Relaxed structures: C2/m Al2O3(100) on I-42d CuBS2(110)

4 cells of Al2O3(100) on 2 of CuBS2(110), with [010] along [1-11]; the film is strained by −0.9% and −1.8% in the plane and +1.5% along its normal. The learned potential PET-MAD placed the film on the substrate, for up to three pairs of terminations. DFT then relaxed up to 6 Å on each side of the interface, with the rest of the substrate held and the rest of the film rigid, and the same atoms of each slab alone.

The strained slab of C2/m Al2O3(100) alone (64 Al and 96 O atoms), relaxed in r2SCAN+rVV10:
160
Lattice="5.7163 0 0 -2.7754 11.0907 0 0 0 34.56" pbc="T T F"
O 0.802 2.084 6.637
O 3.66 2.084 6.637
O 0.833 5.194 6.612
O 3.691 5.194 6.612
O 0.843 7.63 6.636
O 3.702 7.63 6.636
O -1.984 10.739 6.612
O 0.874 10.739 6.612
Al 2.226 0.863 6.868
Al 5.084 0.863 6.868
Al -0.591 6.408 6.868
Al 2.267 6.408 6.868
Al 0.816 3.646 7.482
Al 3.675 3.646 7.482
Al -2 9.191 7.482
Al 0.858 9.191 7.482
O -0.613 3.664 8.515
O 2.245 3.664 8.515
O -0.571 9.21 8.515
O 2.287 9.21 8.515
O 2.228 0.837 8.689
O 5.086 0.837 8.688
O -0.589 6.382 8.688
O 2.269 6.382 8.688
Al 0.799 0.873 9.676
Al 3.657 0.872 9.676
Al 0.84 6.418 9.676
Al 3.698 6.418 9.675
Al -0.614 3.572 10.409
Al 2.245 3.572 10.409
Al -0.572 9.117 10.409
Al 2.286 9.117 10.409
O 0.813 2.406 10.481
O 3.671 2.406 10.481
O 0.854 7.951 10.481
O 3.712 7.951 10.482
O 0.824 4.908 10.606
O 3.682 4.909 10.606
O -1.993 10.454 10.606
O 0.865 10.454 10.606
O -0.611 3.732 12.371
O 2.247 3.732 12.371
O -0.57 9.277 12.371
O 2.288 9.277 12.371
O 2.217 0.713 12.517
O 5.075 0.713 12.517
Al 0.826 5.082 12.549
Al 3.685 5.082 12.549
O -0.6 6.258 12.517
O 2.258 6.258 12.517
Al -1.99 10.627 12.549
Al 0.868 10.627 12.549
Al 2.231 2.244 13.352
Al 5.09 2.244 13.352
Al -0.585 7.789 13.352
Al 2.273 7.789 13.352
O 0.802 2.293 14.355
O 3.661 2.293 14.355
O 0.828 4.948 14.416
O 3.686 4.948 14.416
O 0.844 7.839 14.355
O 3.702 7.839 14.355
O -1.989 10.493 14.416
O 0.869 10.493 14.416
Al -0.601 4.997 15.419
Al 2.257 4.997 15.419
Al -0.56 10.542 15.419
Al 2.298 10.542 15.419
Al 0.804 2.158 16.222
Al 3.662 2.158 16.222
Al 0.845 7.704 16.222
Al 3.703 7.704 16.222
O 2.23 0.983 16.253
O 5.088 0.983 16.253
O -0.587 6.529 16.253
O 2.271 6.529 16.253
O -0.617 3.507 16.4
O 2.241 3.507 16.4
O -0.575 9.052 16.4
O 2.283 9.052 16.4
O 0.807 2.323 18.16
O 3.665 2.323 18.16
O 0.849 7.869 18.16
O 3.707 7.869 18.16
Al -0.613 3.673 18.338
Al 2.245 3.673 18.338
O 0.819 4.849 18.306
O 3.677 4.849 18.306
Al -0.572 9.219 18.338
Al 2.286 9.219 18.338
O -1.998 10.395 18.306
O 0.86 10.395 18.306
Al 0.792 0.835 19.141
Al 3.65 0.835 19.141
Al 0.833 6.38 19.141
Al 3.691 6.38 19.141
O 2.221 0.885 20.143
O 5.079 0.885 20.143
O -0.596 6.43 20.143
O 2.262 6.43 20.143
O -0.612 3.539 20.205
O 2.246 3.539 20.205
O -0.57 9.085 20.205
O 2.288 9.085 20.205
Al 0.817 3.588 21.208
Al 3.676 3.588 21.208
Al -2 9.133 21.208
Al 0.859 9.133 21.208
Al 2.222 0.75 22.011
Al 5.08 0.75 22.011
O 0.831 5.12 22.041
O 3.69 5.12 22.041
Al -0.594 6.295 22.011
Al 2.264 6.295 22.011
O -1.985 10.665 22.041
O 0.873 10.665 22.041
O 0.802 2.098 22.189
O 3.66 2.098 22.189
O 0.843 7.644 22.189
O 3.701 7.644 22.189
O 2.226 0.922 23.944
O 5.084 0.922 23.944
O -0.591 6.468 23.944
O 2.267 6.468 23.944
Al 0.804 2.259 24.147
Al 3.663 2.259 24.147
O -0.622 3.427 24.061
O 2.236 3.427 24.061
Al 0.846 7.805 24.147
Al 3.704 7.805 24.147
O -0.58 8.973 24.061
O 2.278 8.973 24.061
Al -0.607 4.959 24.873
Al 2.251 4.959 24.873
Al -0.566 10.505 24.873
Al 2.292 10.505 24.873
O 0.822 4.995 25.861
O 3.68 4.995 25.861
O -1.995 10.541 25.861
O 0.863 10.541 25.861
O 0.804 2.166 26.037
O 3.663 2.166 26.037
O 0.846 7.711 26.037
O 3.704 7.711 26.037
Al 2.233 2.184 27.073
Al 5.091 2.184 27.073
Al -0.584 7.729 27.073
Al 2.275 7.729 27.073
Al 0.825 4.967 27.683
Al 3.683 4.967 27.683
Al -1.992 10.512 27.683
Al 0.866 10.512 27.683
O 2.219 0.633 27.945
O 5.077 0.633 27.945
O -0.609 3.748 27.918
O 2.249 3.748 27.918
O -0.598 6.179 27.945
O 2.26 6.179 27.945
O -0.568 9.293 27.918
O 2.29 9.293 27.918
